Relaxed surfaces of In2GaAs3 (I-4m2)

Miller indices refer to the conventional cell with roughly a = 4.3 Å, c = 18.1 Å. A slab's termination, or an adsorbate's site, needn't be the most stable one. Unless it was free, the lattice is the bulk crystal's, which may come from another functional.

A (116) slab (15 As, 5 Ga and 10 In atoms), relaxed in r2SCAN+rVV10:
30
Lattice="5.8723 0 0 0 12.5017 0 0 0 22.882" pbc="T T F"
As 4.51 0.106 6.831
As 4.334 8.202 6.889
As 4.62 4.359 7.157
In 3.221 10.461 7.54
In 3.249 2.217 7.661
Ga 3.233 6.243 7.777
In 5.69 0.14 9.214
In 5.705 8.327 9.157
As 1.342 6.191 9.288
As 1.304 10.492 9.278
As 1.366 2.241 9.449
Ga 5.747 4.206 9.352
Ga 2.832 2.158 11.441
As 4.315 4.138 11.404
As 4.361 8.409 11.441
In 2.815 10.518 11.426
As 4.315 0.178 11.478
In 2.815 6.3 11.456
As 1.366 2.075 13.433
Ga 5.747 0.11 13.53
As 1.304 6.326 13.604
As 1.342 10.626 13.594
In 5.69 4.176 13.668
In 5.705 8.491 13.725
Ga 3.233 10.575 15.105
In 3.249 2.099 15.221
In 3.221 6.356 15.342
As 4.62 12.458 15.725
As 4.334 8.616 15.993
As 4.51 4.21 16.051

A (100) slab (15 As, 5 Ga and 10 In atoms), relaxed in r2SCAN+rVV10:
30
Lattice="4.1524 0 0 0 17.7431 0 0 0 22.6447" pbc="T T F"
As 2.076 4.326 6.765
As 2.076 16.403 6.818
As 2.076 10.054 6.959
In 0 5.669 7.517
In 0 11.446 7.567
Ga 0 17.481 7.588
In 2.076 3.055 9.091
In 2.076 15.045 9.101
As 0 7.635 9.217
Ga 2.076 9 9.191
As 0 13.461 9.186
As 0 1.471 9.273
Ga 0 0.12 11.322
As 2.076 4.483 11.322
In 0 6.066 11.322
As 2.076 10.299 11.322
In 0 11.917 11.322
As 2.076 16.493 11.322
As 0 1.471 13.371
As 0 7.635 13.428
Ga 2.076 9 13.454
As 0 13.461 13.459
In 2.076 15.045 13.543
In 2.076 3.055 13.554
In 0 5.669 15.128
In 0 11.446 15.078
Ga 0 17.481 15.057
As 2.076 10.054 15.686
As 2.076 16.403 15.827
As 2.076 4.326 15.879

A (001) slab (12 As, 4 Ga and 8 In atoms), relaxed in r2SCAN+rVV10:
24
Lattice="5.8723 0 0 0 5.8723 0 0 0 32.0831" pbc="T T F"
Ga 0 0 8.203
As 4.253 1.619 8.236
As 1.619 4.253 8.236
In 2.936 0 9.932
In 0 2.936 9.932
As 1.474 1.474 11.524
As 4.399 4.399 11.524
In 0 0 13.091
In 2.936 2.936 13.108
As 4.408 1.465 14.688
As 1.465 4.408 14.688
Ga 2.936 0 16.042
Ga 0 2.936 16.042
As 1.472 1.472 17.395
As 4.401 4.401 17.395
In 0 0 18.975
In 2.936 2.936 18.992
As 4.41 1.463 20.559
As 1.463 4.41 20.559
In 2.936 0 22.151
In 0 2.936 22.151
As 1.317 1.317 23.848
As 4.555 4.555 23.848
Ga 2.936 2.936 23.88

A (116) slab (24 As, 8 Ga and 16 In atoms), relaxed in r2SCAN+rVV10 with the first 16 atoms held:
48
Lattice="5.8723 0 0 0 12.5017 0 0 0 29.1327" pbc="T T F"
As 4.404 0.179 11.545
In 2.936 10.541 11.489
As 1.468 2.068 13.421
Ga 0 0.089 13.525
In 0 4.208 13.477
As 1.468 6.34 13.525
In 0 8.472 13.572
As 1.468 10.612 13.628
As 4.404 -0.001 15.504
In 2.936 2.14 15.56
As 4.404 4.271 15.608
Ga 2.936 10.522 15.608
In 2.936 6.403 15.656
As 4.404 8.543 15.712
In 0 0.071 17.644
As 1.468 10.432 17.588
As 4.643 0.099 6.866
As 4.433 8.228 6.854
As 4.716 4.348 7.089
In 3.321 10.475 7.562
In 3.359 2.209 7.654
Ga 3.353 6.248 7.727
In 5.836 8.346 9.099
As 1.455 6.195 9.236
In 5.784 0.131 9.269
Ga 5.871 4.199 9.27
As 1.429 10.504 9.327
As 1.479 2.229 9.448
As 4.42 4.139 11.303
In 2.954 6.309 11.392
As 4.465 8.429 11.365
Ga 2.941 2.162 11.451
In 0.018 4.302 17.74
Ga 0.004 8.449 17.682
As 1.529 2.182 17.767
As 1.484 6.472 17.83
As 4.415 8.382 19.685
As 4.365 0.107 19.806
As 4.391 4.417 19.897
Ga 2.934 6.412 19.862
In 2.848 10.481 19.863
In 2.9 2.266 20.033
Ga 0.417 4.363 21.405
In 0.423 8.403 21.479
In 0.385 0.137 21.57
As 1.78 6.263 22.044
As 1.497 2.383 22.279
As 1.707 10.513 22.267
